Relaxed structures from a DFT study of these cases:
- Cu on In's site with added H near the interface of amorphous Al2O3 on bixbyite In2O3(001)
- Cu on In's site near the interface of amorphous Al2O3 on bixbyite In2O3(001)

They can include metastable forms and reference structures, such as a clean host or a free molecule. Learned potentials proposed many of the starting structures, and made any amorphous part.

A periodic cell (Al44CuIn47O138, charge -2), relaxed in HSE06:
230
Lattice="10.1571 0 0 0 10.1571 0 0 0 26.5713" pbc="T T T"
O 6.441 3.974 0.177
O 1.918 4.463 0.197
O 3.857 9.455 0.358
In 2.654 7.747 0.949
In 7.858 2.67 1.138
In 0.086 4.926 1.074
In 0.201 9.816 1.085
In 2.703 2.794 1.231
In 7.61 7.738 1.163
In 5.267 0.551 1.267
In 5.345 5.422 1.27
O 9.303 1.227 2.09
O 1.193 6.415 2.126
O 6.307 9.078 2.131
O 4.181 4.031 2.232
O 4 6.78 2.321
O 1.712 9.153 2.409
O 3.649 1.337 2.547
O 8.736 4.124 2.474
O 6.789 6.327 2.522
O 9.074 8.652 2.472
O 6.483 1.713 2.63
O 1.358 3.632 2.661
In 7.823 0.118 3.343
In 2.65 5.233 3.332
In 9.979 2.669 3.697
In 0.49 7.748 3.659
In 5.523 7.755 3.686
In 4.911 2.678 3.781
In 2.666 0.153 4.005
In 7.798 5.219 4.072
O 4.008 8.725 4.749
O 8.752 1.276 4.849
O 1.361 1.706 4.831
O 6.452 3.676 4.815
O 9.109 6.804 4.782
O 6.791 9.18 4.849
O 3.663 4.132 4.904
O 1.736 6.365 4.866
O 9.218 4.035 5.247
O 6.324 6.434 5.224
O 1.263 9.114 5.197
O 4.101 1.328 5.272
In 0.174 0.498 6.24
In 0.166 5.587 6.241
In 2.688 7.784 6.233
In 7.765 7.774 6.228
In 5.241 9.976 6.231
In 2.695 2.705 6.261
In 7.793 2.709 6.26
In 5.232 4.899 6.262
O 6.353 1.375 7.169
O 1.287 4.061 7.199
O 4.109 6.447 7.192
O 9.197 9.11 7.159
O 6.803 4.145 7.544
O 8.742 6.352 7.513
O 3.66 9.219 7.543
O 1.737 1.287 7.591
O 9.153 1.705 7.591
O 1.352 6.834 7.619
O 6.423 8.765 7.614
O 4.051 3.666 7.662
In 7.777 0.193 8.412
In 2.696 5.25 8.461
In 0.51 2.728 8.817
In 5.598 2.733 8.815
In 4.881 7.806 8.774
In 9.972 7.798 8.768
In 2.707 0.195 9.14
In 7.829 5.242 9.119
O 9.015 3.579 9.698
O 6.436 6.843 9.821
O 6.806 1.304 9.923
O 1.362 8.776 9.876
O 8.76 9.263 9.921
O 4.037 1.757 9.957
O 1.82 4.06 9.963
O 3.67 6.4 9.959
O 6.374 4.093 10.308
O 9.176 6.511 10.268
O 4.106 9.165 10.321
O 1.288 1.371 10.365
Cu 0.504 5.324 10.686
In 5.24 0.554 11.318
In 7.889 2.779 11.287
In 5.294 5.635 11.292
In 2.688 7.816 11.321
In 7.773 7.795 11.267
In 0.151 10.009 11.301
In 2.676 2.718 11.409
O 4.205 4.069 12.222
O 6.339 9.155 12.203
O 9.243 1.357 12.372
O 1.345 6.488 12.398
O 6.485 1.813 12.598
O 6.846 6.388 12.595
O 9.128 8.77 12.632
O 8.724 4.015 12.749
O 4.087 6.901 12.684
O 1.706 9.254 12.658
O 3.709 1.312 12.858
O 1.666 3.515 13.068
In 7.733 0.16 13.403
In 2.765 5.292 13.418
In 5.004 2.784 13.79
In 0.427 7.741 13.772
In 10.06 2.806 13.866
In 5.564 7.786 13.886
In 7.957 5.308 14.131
In 2.574 0.112 14.264
O 4.156 4.53 14.912
O 8.975 6.979 14.884
O 7.003 8.998 14.851
O 6.74 3.605 15.045
O 4.186 9.104 14.981
O 1.056 1.391 15.115
O 8.679 1.104 15.221
O 5.819 1.323 15.195
O 2.139 6.251 15.305
O 6.281 6.276 15.271
O 9.38 4.13 15.414
O 1.14 8.874 15.462
Al 7.294 2.054 15.77
Al 7.948 8.019 15.901
Al 4.791 0.218 16.043
Al 10.121 0.155 16.082
Al 5.845 4.766 16.053
O 3.356 1.211 16.289
Al 3.111 4.993 16.334
O 1.69 3.889 16.468
Al 1.897 2.077 16.733
Al 0.117 4.779 16.742
Al 1.703 7.354 16.661
O 9.119 9.006 16.892
O 4.626 4.085 17.193
O 7.365 4.901 17.34
O 0.19 6.495 17.262
O 7.002 7.679 17.372
O 0.61 1.051 17.541
O 5.613 10.018 17.538
O 7.336 2.093 17.559
O 3.056 6.265 17.632
O 1.417 8.516 18.06
Al 7.961 3.563 18.349
O 9.753 3.949 18.335
Al 9.81 8.071 18.313
Al 7.383 6.312 18.352
O 2.408 2.731 18.527
Al 5.833 8.47 18.475
Al 4.117 3.199 18.59
Al 6.537 0.884 18.709
O 4.172 8.231 18.997
Al 0.713 0.647 19.264
Al 3.815 6.406 19.319
O 5.901 6.484 19.254
O 5 1.827 19.421
Al 1.041 3.524 19.4
O 8.721 6.919 19.406
Al 2.544 8.69 19.375
O 6.797 9.44 19.582
O 9.694 9.47 19.617
O 6.905 3.901 19.716
O 4.196 4.556 19.712
O 2.396 0.23 19.825
O 7.701 1.435 20.088
O 0.237 2.119 20.172
O 2.245 7.196 20.239
O 1.769 4.664 20.49
Al 5.896 5.263 20.616
Al 8.205 9.817 20.659
Al 3.905 0.979 20.786
Al 6.44 2.552 20.914
O 4.393 6.32 21.232
Al 8.523 6.771 21.219
Al 3.587 4.183 21.416
Al 9.2 2.234 21.544
O 3.071 2.411 21.559
Al 1.651 6.134 21.572
O 7.268 5.674 21.698
O 5.511 1.198 21.754
O 5.395 3.916 21.795
O 7.844 8.352 21.788
O 3.718 9.484 21.806
O 9.128 0.508 22.037
O 10.026 6.13 21.959
O 7.711 2.939 22.113
Al 3.976 7.714 22.217
O 0.101 3.359 22.51
Al 1.78 2.821 22.822
O 2.547 4.625 22.83
O 2.367 7.318 22.826
O 1.453 0.941 22.96
Al 6.893 4.215 23.09
Al 2.911 10.156 23.216
Al 6.911 8.294 23.345
Al 10.129 0.061 23.411
Al 9.927 4.954 23.36
Al 5.705 1.181 23.492
O 5.195 7.744 23.526
O 0.097 8.558 23.959
O 6.878 10.017 23.995
O 4.088 0.906 24.147
O 8.403 4.693 24.139
O 6.137 2.722 24.186
O 6.104 5.391 24.163
O 7.934 7.396 24.434
O 0.832 5.852 24.528
Al 1.741 7.671 24.519
O 1.627 3.084 24.598
O 2.487 9.322 24.655
O 9.466 1.03 24.799
Al 4.811 6.337 24.905
Al 2.32 4.809 25.06
Al 7.477 5.823 25.236
O 4.109 4.57 25.344
Al 7.904 0.333 25.393
O 3.119 6.794 25.428
Al 9.441 7.77 25.402
Al 0.446 2.225 25.593
Al 5.253 3.246 25.609
Al 3.207 0.448 25.763
O 6.017 6.704 26.29
O 0.868 8.059 26.325
O 8.6 9.134 26.323
O 4.2 1.982 26.447
O 1.572 1.143 26.541
O 6.924 1.151 26.534
O 8.778 6.336 26.53
O 9.555 3.202 26.557

A periodic cell (Al44CuHIn47O138, charge -1), relaxed in r2SCAN:
231
Lattice="10.1571 0 0 0 10.1571 0 0 0 26.5713" pbc="T T T"
O 6.559 4.018 0.119
O 1.951 4.516 0.184
O 3.872 9.416 0.325
In 2.647 7.722 0.925
In 0.096 4.936 1.034
In 7.879 2.67 1.141
In 7.595 7.717 1.141
In 0.204 9.797 1.07
In 2.711 2.802 1.186
In 5.308 5.398 1.191
In 5.264 0.536 1.255
O 9.308 1.217 2.083
O 1.188 6.416 2.113
O 6.306 9.072 2.119
O 4.2 4.006 2.215
O 3.993 6.764 2.294
O 1.719 9.136 2.396
O 3.645 1.327 2.523
O 8.755 4.129 2.468
O 6.763 6.3 2.491
O 9.068 8.633 2.452
O 6.49 1.714 2.617
O 1.369 3.622 2.634
In 7.823 0.104 3.324
In 2.652 5.226 3.303
In 0.483 7.741 3.642
In 5.507 7.734 3.65
In 9.982 2.672 3.674
In 4.909 2.666 3.759
In 2.655 0.15 3.976
In 7.787 5.216 4.04
O 4.001 8.718 4.727
O 8.742 1.27 4.843
O 1.354 1.708 4.818
O 6.445 3.67 4.806
O 9.098 6.803 4.773
O 6.782 9.176 4.836
O 3.654 4.131 4.891
O 1.732 6.351 4.853
O 9.212 4.03 5.24
O 6.314 6.43 5.21
O 1.247 9.113 5.186
O 4.09 1.325 5.261
In 0.158 0.497 6.216
In 2.686 2.704 6.235
In 7.783 2.703 6.23
In 5.223 4.895 6.235
In 0.155 5.586 6.217
In 2.68 7.783 6.199
In 7.749 7.771 6.202
In 5.233 9.969 6.201
O 9.178 9.117 7.15
O 6.336 1.372 7.163
O 1.273 4.057 7.196
O 4.108 6.449 7.177
O 6.797 4.141 7.541
O 8.727 6.356 7.513
O 3.647 9.217 7.526
O 1.717 1.29 7.581
O 9.13 1.712 7.597
O 1.343 6.843 7.601
O 6.413 8.76 7.609
O 4.035 3.665 7.658
In 7.757 0.188 8.398
In 2.689 5.26 8.42
In 9.951 7.807 8.733
In 0.481 2.72 8.784
In 5.595 2.728 8.785
In 4.871 7.808 8.75
In 2.686 0.181 9.105
In 7.804 5.242 9.099
O 9.04 3.62 9.751
O 6.428 6.844 9.823
O 6.801 1.303 9.933
O 4.028 1.748 9.923
O 3.655 6.396 9.945
O 1.333 8.783 9.859
O 8.729 9.256 9.926
O 1.795 4.087 9.967
O 6.356 4.086 10.316
O 9.171 6.514 10.274
O 4.085 9.164 10.314
O 1.265 1.38 10.365
Cu 0.466 5.348 10.466
In 5.22 0.551 11.297
In 2.69 2.702 11.332
In 7.863 2.779 11.288
In 5.269 5.636 11.272
In 2.651 7.805 11.28
In 7.748 7.795 11.268
In 0.122 10.004 11.294
O 4.113 4.079 12.184
O 6.291 9.148 12.218
O 9.195 1.34 12.389
H 0.743 4.154 12.392
O 1.299 6.433 12.369
O 6.429 1.833 12.604
O 6.823 6.382 12.61
O 9.097 8.759 12.643
O 1.681 9.223 12.643
O 4.076 6.932 12.664
O 8.732 4.002 12.785
O 3.606 1.362 12.857
O 1.379 3.616 12.909
In 7.678 0.146 13.397
In 2.789 5.365 13.405
In 4.952 2.79 13.816
In 0.405 7.717 13.766
In 5.538 7.783 13.915
In 9.879 2.693 14.014
In 7.914 5.316 14.144
In 2.541 0.091 14.255
O 3.911 4.348 14.841
O 8.948 6.98 14.916
O 6.992 8.993 14.872
O 4.148 9.095 15.006
O 1.065 1.434 15.126
O 6.715 3.592 15.089
O 8.669 1.132 15.227
O 5.788 1.288 15.18
O 6.144 6.199 15.269
O 2.151 6.309 15.283
O 1.104 8.916 15.436
O 9.339 4.155 15.472
Al 7.24 2.026 15.793
Al 7.991 8.08 15.929
Al 4.751 0.216 16.069
Al 10.143 0.178 16.113
Al 5.991 4.756 16.22
Al 3.1 4.993 16.31
O 3.339 1.225 16.351
O 1.655 3.925 16.483
Al 1.718 7.38 16.656
Al 1.896 2.13 16.775
Al 0.098 4.807 16.794
O 9.123 9.063 16.927
O 4.636 4.108 17.172
O 0.197 6.537 17.277
O 7.027 7.653 17.348
O 7.435 4.9 17.385
O 5.633 10.001 17.522
O 0.594 1.111 17.563
O 7.326 2.104 17.561
O 3.046 6.262 17.619
O 1.441 8.59 17.997
Al 9.845 8.119 18.338
Al 8.008 3.529 18.408
O 9.783 3.997 18.412
Al 7.44 6.331 18.382
Al 5.858 8.451 18.465
O 2.407 2.809 18.556
Al 4.133 3.224 18.599
Al 6.528 0.877 18.709
O 4.186 8.235 18.965
O 5.927 6.5 19.238
Al 0.721 0.707 19.293
Al 3.805 6.42 19.303
Al 2.573 8.761 19.309
O 4.997 1.827 19.392
O 8.755 6.966 19.423
Al 1.082 3.587 19.495
O 6.822 9.428 19.567
O 9.726 9.507 19.635
O 6.901 3.917 19.711
O 4.197 4.577 19.721
O 2.417 0.282 19.796
O 7.695 1.448 20.044
O 2.184 7.258 20.125
O 0.262 2.17 20.222
O 1.809 4.72 20.644
Al 5.893 5.275 20.602
Al 8.209 9.861 20.661
Al 3.927 1.008 20.777
Al 6.488 2.565 20.918
O 4.37 6.346 21.205
Al 8.491 6.822 21.231
O 3.087 2.428 21.538
Al 3.616 4.221 21.498
Al 1.55 6.314 21.457
Al 9.299 2.28 21.645
O 5.545 1.208 21.739
O 7.25 5.713 21.685
O 5.433 3.926 21.788
O 7.841 8.4 21.794
O 3.729 9.482 21.774
O 9.99 6.17 21.946
O 9.137 0.541 22.044
O 7.775 2.982 22.091
Al 3.994 7.724 22.223
O 0.206 3.392 22.581
O 2.349 7.306 22.755
O 1.464 0.931 22.942
Al 1.891 2.803 22.922
Al 6.898 4.225 23.082
O 2.796 4.469 23.075
Al 2.917 10.141 23.19
Al 10.141 0.046 23.407
Al 9.934 4.979 23.366
Al 6.918 8.302 23.356
Al 5.708 1.177 23.485
O 5.201 7.758 23.526
O 0.097 8.535 23.926
O 6.88 10.019 23.995
O 4.083 0.905 24.119
O 8.407 4.686 24.124
O 6.096 5.392 24.145
O 6.152 2.724 24.161
O 7.938 7.367 24.417
O 0.869 5.836 24.49
Al 1.736 7.635 24.489
O 2.5 9.287 24.618
O 1.696 2.997 24.691
O 9.475 1.014 24.791
Al 4.841 6.359 24.908
Al 2.415 4.778 25.026
Al 7.476 5.781 25.253
O 3.135 6.766 25.343
Al 7.906 0.335 25.392
Al 9.436 7.757 25.385
O 4.207 4.593 25.548
Al 0.456 2.18 25.613
Al 5.325 3.221 25.634
Al 3.212 0.42 25.744
O 6.045 6.74 26.275
O 0.876 8.03 26.288
O 8.6 9.126 26.305
O 4.228 1.958 26.43
O 6.918 1.175 26.512
O 8.795 6.32 26.513
O 1.579 1.084 26.551
O 9.578 3.186 26.553

A periodic cell (Al44CuHIn47O138, charge -1), relaxed in r2SCAN:
231
Lattice="10.1571 0 0 0 10.1571 0 0 0 26.5713" pbc="T T T"
O 6.548 4.008 0.127
O 1.944 4.51 0.186
O 3.867 9.411 0.331
In 2.643 7.716 0.926
In 0.09 4.931 1.037
In 7.873 2.663 1.145
In 7.591 7.712 1.145
In 0.2 9.791 1.075
In 2.706 2.797 1.189
In 5.305 5.393 1.196
In 5.261 0.53 1.26
O 9.305 1.21 2.093
O 1.184 6.41 2.12
O 6.303 9.067 2.128
O 4.195 4.002 2.219
O 3.99 6.76 2.3
O 1.716 9.13 2.402
O 3.642 1.322 2.528
O 8.751 4.122 2.474
O 6.761 6.294 2.499
O 9.065 8.626 2.461
O 6.488 1.707 2.625
O 1.366 3.616 2.64
In 7.821 0.098 3.333
In 2.649 5.221 3.307
In 0.483 7.737 3.65
In 9.979 2.665 3.68
In 5.506 7.727 3.656
In 4.908 2.661 3.763
In 2.654 0.143 3.98
In 7.788 5.208 4.046
O 4.001 8.711 4.736
O 1.351 1.7 4.823
O 6.445 3.662 4.816
O 9.1 6.796 4.786
O 6.783 9.167 4.846
O 8.742 1.263 4.857
O 3.655 4.127 4.895
O 1.734 6.348 4.862
O 9.211 4.024 5.25
O 6.318 6.423 5.218
O 1.248 9.108 5.195
O 4.09 1.318 5.265
In 0.161 0.494 6.228
In 2.683 2.698 6.233
In 7.783 2.697 6.242
In 5.228 4.888 6.24
In 0.158 5.581 6.226
In 2.681 7.78 6.211
In 7.753 7.76 6.211
In 5.23 9.96 6.207
O 6.334 1.363 7.169
O 1.275 4.053 7.198
O 4.114 6.444 7.185
O 9.185 9.107 7.161
O 8.735 6.351 7.538
O 3.651 9.212 7.541
O 1.722 1.285 7.587
O 9.132 1.711 7.618
O 6.798 4.131 7.558
O 1.348 6.835 7.613
O 6.415 8.744 7.616
O 4.035 3.657 7.652
In 7.759 0.167 8.389
In 2.704 5.253 8.424
In 0.498 2.724 8.793
In 5.567 2.715 8.79
In 4.876 7.798 8.766
In 9.961 7.796 8.755
In 2.692 0.185 9.121
In 7.808 5.235 9.116
O 9.057 3.618 9.787
O 6.439 6.837 9.847
O 6.772 1.261 9.92
O 1.341 8.777 9.875
O 8.737 9.255 9.936
O 4.01 1.758 9.96
O 1.817 4.082 9.96
O 3.67 6.385 9.959
O 6.366 4.067 10.321
O 9.188 6.491 10.317
O 4.089 9.152 10.325
O 1.26 1.377 10.365
Cu 0.542 5.373 10.509
In 7.839 2.682 11.205
In 5.194 0.541 11.328
In 5.28 5.626 11.3
In 2.664 7.796 11.301
In 7.757 7.807 11.283
In 0.137 10.015 11.301
In 2.643 2.713 11.403
H 9.337 4.641 12.126
O 4.164 4.063 12.215
O 6.305 9.153 12.231
O 9.224 1.413 12.393
O 1.282 6.456 12.366
O 6.477 1.84 12.602
O 6.855 6.375 12.629
O 8.733 4.117 12.686
O 4.064 6.898 12.69
O 9.108 8.803 12.654
O 1.696 9.244 12.652
O 3.682 1.309 12.864
O 1.579 3.53 13.035
In 7.704 0.173 13.417
In 2.73 5.29 13.41
In 4.967 2.794 13.795
In 0.426 7.743 13.771
In 10.075 2.737 13.95
In 5.528 7.798 13.913
In 7.907 5.379 14.231
In 2.566 0.094 14.269
O 4.119 4.499 14.904
O 8.959 7.035 14.92
O 6.979 9.029 14.877
O 6.755 3.625 15.023
O 4.168 9.107 15.017
O 8.701 1.163 15.207
O 5.807 1.334 15.184
O 1.09 1.393 15.153
O 2.125 6.271 15.284
O 6.194 6.271 15.293
O 9.389 4.188 15.364
O 1.127 8.896 15.453
Al 7.279 2.063 15.772
Al 7.968 8.107 15.935
Al 4.784 0.236 16.065
Al 10.149 0.178 16.117
Al 5.837 4.751 16.084
Al 3.099 4.997 16.325
O 3.369 1.238 16.359
O 1.671 3.9 16.447
Al 0.112 4.802 16.75
Al 1.706 7.375 16.651
Al 1.911 2.109 16.791
O 9.119 9.073 16.924
O 4.617 4.087 17.202
O 7.391 4.894 17.32
O 0.189 6.523 17.261
O 7.022 7.68 17.36
O 7.336 2.107 17.545
O 5.646 10.013 17.522
O 0.6 1.1 17.573
O 3.045 6.269 17.616
O 1.419 8.572 18.007
Al 7.399 6.309 18.34
Al 9.822 8.107 18.334
Al 7.978 3.558 18.366
O 9.772 3.985 18.357
Al 5.849 8.464 18.47
O 2.392 2.808 18.556
Al 4.12 3.215 18.619
Al 6.536 0.885 18.706
O 4.176 8.248 18.96
O 5.898 6.489 19.22
Al 0.705 0.698 19.302
Al 3.816 6.426 19.302
Al 2.559 8.754 19.31
O 4.995 1.825 19.403
O 8.723 6.944 19.401
Al 1.056 3.586 19.478
O 6.804 9.434 19.581
O 9.709 9.495 19.638
O 6.896 3.923 19.698
O 4.178 4.574 19.735
O 2.403 0.274 19.803
O 7.691 1.447 20.049
O 2.19 7.249 20.129
O 0.244 2.171 20.214
O 1.782 4.71 20.637
Al 5.883 5.274 20.6
Al 8.195 9.857 20.667
Al 3.924 0.997 20.784
Al 6.479 2.563 20.911
O 4.378 6.354 21.206
Al 8.479 6.813 21.213
O 3.08 2.418 21.542
Al 3.606 4.208 21.499
Al 1.543 6.304 21.455
Al 9.281 2.277 21.637
O 5.541 1.205 21.744
O 7.238 5.71 21.684
O 5.425 3.922 21.787
O 7.834 8.391 21.793
O 3.724 9.481 21.781
O 9.979 6.169 21.94
O 9.128 0.538 22.046
O 7.762 2.983 22.088
Al 3.987 7.721 22.226
O 0.191 3.385 22.581
O 2.342 7.299 22.757
O 1.456 0.926 22.946
Al 1.875 2.798 22.919
Al 6.889 4.224 23.08
O 2.779 4.467 23.068
Al 2.91 10.139 23.196
Al 10.131 0.043 23.408
Al 9.924 4.978 23.36
Al 6.912 8.294 23.355
Al 5.704 1.173 23.488
O 5.193 7.754 23.532
O 0.09 8.533 23.932
O 6.875 10.013 23.998
O 4.079 0.9 24.126
O 8.399 4.684 24.124
O 6.088 5.389 24.148
O 6.146 2.72 24.165
O 7.931 7.365 24.423
O 0.86 5.832 24.489
Al 1.73 7.631 24.488
O 2.494 9.283 24.622
O 1.687 2.993 24.69
O 9.468 1.009 24.795
Al 4.833 6.356 24.91
Al 2.404 4.772 25.025
Al 7.471 5.78 25.252
O 3.126 6.763 25.349
Al 7.9 0.327 25.395
Al 9.431 7.752 25.389
O 4.196 4.587 25.543
Al 0.45 2.175 25.615
Al 5.316 3.217 25.635
Al 3.207 0.414 25.749
O 6.038 6.734 26.28
O 0.869 8.025 26.295
O 8.595 9.12 26.312
O 4.223 1.953 26.436
O 6.914 1.166 26.519
O 8.789 6.314 26.517
O 1.573 1.081 26.556
O 9.572 3.179 26.559

A periodic cell (Al44CuHIn47O138, charge -1), relaxed in r2SCAN:
231
Lattice="10.1571 0 0 0 10.1571 0 0 0 26.5713" pbc="T T T"
O 6.547 4.001 0.128
O 1.944 4.508 0.184
O 3.865 9.406 0.327
In 2.643 7.709 0.923
In 0.089 4.927 1.032
In 7.873 2.657 1.142
In 7.588 7.705 1.139
In 0.2 9.785 1.069
In 2.705 2.793 1.185
In 5.302 5.387 1.192
In 5.26 0.524 1.255
O 9.305 1.203 2.087
O 1.185 6.401 2.121
O 6.3 9.06 2.123
O 4.193 3.997 2.221
O 3.988 6.754 2.299
O 1.714 9.123 2.399
O 3.641 1.317 2.525
O 8.754 4.115 2.471
O 6.76 6.287 2.494
O 9.063 8.618 2.454
O 6.486 1.701 2.621
O 1.369 3.608 2.64
In 7.818 0.089 3.324
In 2.648 5.214 3.309
In 0.479 7.727 3.643
In 9.979 2.656 3.675
In 5.507 7.72 3.654
In 4.906 2.654 3.759
In 2.654 0.137 3.974
In 7.791 5.204 4.04
O 3.999 8.707 4.732
O 8.738 1.253 4.846
O 1.349 1.691 4.825
O 6.444 3.656 4.807
O 9.102 6.787 4.78
O 6.784 9.159 4.842
O 3.654 4.12 4.904
O 1.73 6.336 4.871
O 9.215 4.012 5.248
O 6.323 6.417 5.213
O 1.247 9.095 5.187
O 4.087 1.314 5.264
In 0.149 0.471 6.213
In 2.684 2.689 6.235
In 7.774 2.688 6.231
In 5.24 4.881 6.237
In 0.153 5.57 6.227
In 2.673 7.779 6.205
In 7.758 7.754 6.211
In 5.233 9.955 6.2
O 6.325 1.36 7.169
O 1.276 4.043 7.229
O 4.123 6.45 7.162
O 9.19 9.089 7.167
O 8.741 6.338 7.528
O 3.645 9.208 7.533
O 1.715 1.275 7.583
O 9.118 1.685 7.59
O 6.805 4.128 7.553
O 1.349 6.819 7.633
O 6.415 8.744 7.609
O 4.03 3.659 7.668
In 7.753 0.161 8.394
In 2.72 5.272 8.377
In 0.463 2.675 8.766
In 5.589 2.722 8.798
In 4.874 7.797 8.755
In 9.952 7.771 8.783
In 2.698 0.182 9.114
In 7.839 5.23 9.127
O 9.085 3.607 9.759
O 6.412 6.828 9.829
O 6.798 1.286 9.924
O 3.631 6.378 9.945
O 1.345 8.776 9.874
O 8.739 9.26 9.935
O 4.014 1.761 9.959
O 1.831 4.083 9.968
O 6.382 4.074 10.316
O 9.18 6.477 10.321
O 4.104 9.161 10.312
O 1.272 1.382 10.36
H 1.188 4.614 10.475
In 5.232 0.545 11.314
In 7.876 2.737 11.251
In 5.274 5.619 11.283
In 2.681 7.824 11.294
In 7.746 7.796 11.266
In 0.134 10.006 11.301
In 2.675 2.636 11.451
Cu 9.889 5.393 11.965
O 4.169 4.046 12.198
O 6.308 9.145 12.221
O 1.294 6.471 12.347
O 9.233 1.381 12.384
O 6.477 1.829 12.602
O 6.817 6.382 12.617
O 9.108 8.78 12.648
O 8.72 4.076 12.707
O 4.045 6.895 12.677
O 1.697 9.232 12.659
O 3.693 1.293 12.88
O 1.562 3.559 12.977
In 7.709 0.163 13.411
In 2.753 5.281 13.405
In 4.992 2.793 13.806
In 0.411 7.749 13.795
In 10.035 2.777 13.914
In 5.528 7.785 13.907
In 7.915 5.348 14.187
In 2.555 0.096 14.287
O 4.096 4.484 14.887
O 8.953 7.016 14.931
O 6.976 9.017 14.869
O 6.741 3.613 15.047
O 4.162 9.091 15.017
O 1.069 1.421 15.131
O 8.688 1.143 15.209
O 5.807 1.321 15.189
O 2.118 6.289 15.261
O 6.201 6.258 15.284
O 9.374 4.17 15.402
O 1.12 8.913 15.452
Al 7.279 2.054 15.776
Al 7.96 8.095 15.931
Al 4.778 0.225 16.059
Al 10.127 0.196 16.104
Al 5.878 4.757 16.117
O 3.351 1.225 16.334
Al 3.106 5.001 16.314
O 1.676 3.915 16.447
Al 1.714 7.379 16.649
Al 1.9 2.117 16.768
Al 0.111 4.805 16.756
O 9.114 9.069 16.917
O 4.62 4.094 17.194
O 7.393 4.899 17.335
O 0.201 6.527 17.265
O 7.013 7.678 17.359
O 7.34 2.106 17.55
O 5.636 10.017 17.524
O 0.594 1.107 17.56
O 3.054 6.279 17.599
O 1.426 8.58 18.001
Al 7.401 6.317 18.348
Al 9.827 8.111 18.325
Al 7.986 3.556 18.372
O 9.776 3.992 18.369
O 2.394 2.806 18.547
Al 5.847 8.469 18.467
Al 4.12 3.218 18.611
Al 6.536 0.887 18.704
O 4.177 8.247 18.964
O 5.898 6.489 19.225
Al 0.709 0.7 19.288
Al 3.819 6.425 19.296
Al 2.56 8.755 19.309
O 4.996 1.828 19.399
O 8.727 6.949 19.4
Al 1.062 3.584 19.477
O 6.807 9.435 19.576
O 9.712 9.498 19.631
O 6.899 3.92 19.701
O 4.178 4.575 19.728
O 2.405 0.276 19.798
O 7.693 1.446 20.05
O 2.189 7.245 20.12
O 0.247 2.168 20.21
O 1.787 4.708 20.639
Al 5.884 5.271 20.599
Al 8.2 9.856 20.661
Al 3.923 0.999 20.778
Al 6.478 2.562 20.91
O 4.373 6.347 21.206
Al 8.479 6.813 21.211
Al 1.542 6.304 21.447
O 3.079 2.419 21.538
Al 3.605 4.211 21.496
Al 9.281 2.274 21.63
O 5.538 1.204 21.741
O 7.239 5.71 21.683
O 5.424 3.92 21.784
O 7.835 8.391 21.789
O 3.723 9.477 21.776
O 9.979 6.167 21.936
O 9.13 0.536 22.042
O 7.763 2.98 22.088
Al 3.986 7.718 22.222
O 0.192 3.382 22.576
O 2.34 7.297 22.751
O 1.457 0.924 22.945
Al 1.876 2.796 22.917
Al 6.889 4.22 23.078
O 2.784 4.462 23.071
Al 2.911 10.136 23.192
Al 6.912 8.292 23.35
Al 10.132 0.04 23.404
Al 9.925 4.974 23.355
Al 5.703 1.17 23.485
O 5.193 7.75 23.529
O 0.091 8.53 23.929
O 6.875 10.01 23.993
O 4.08 0.896 24.123
O 8.4 4.682 24.121
O 6.088 5.384 24.147
O 6.145 2.716 24.163
O 7.931 7.362 24.418
O 0.859 5.829 24.486
Al 1.73 7.627 24.483
O 2.494 9.278 24.618
O 1.685 2.991 24.688
O 9.468 1.005 24.792
Al 4.834 6.353 24.907
Al 2.405 4.769 25.021
Al 7.472 5.778 25.246
O 3.126 6.758 25.344
Al 7.9 0.322 25.391
Al 9.431 7.748 25.384
O 4.198 4.584 25.547
Al 0.449 2.171 25.611
Al 5.316 3.213 25.633
Al 3.206 0.409 25.745
O 6.039 6.73 26.277
O 0.87 8.02 26.293
O 8.595 9.115 26.308
O 4.222 1.948 26.433
O 6.913 1.16 26.515
O 8.789 6.31 26.512
O 1.573 1.076 26.552
O 9.572 3.175 26.556
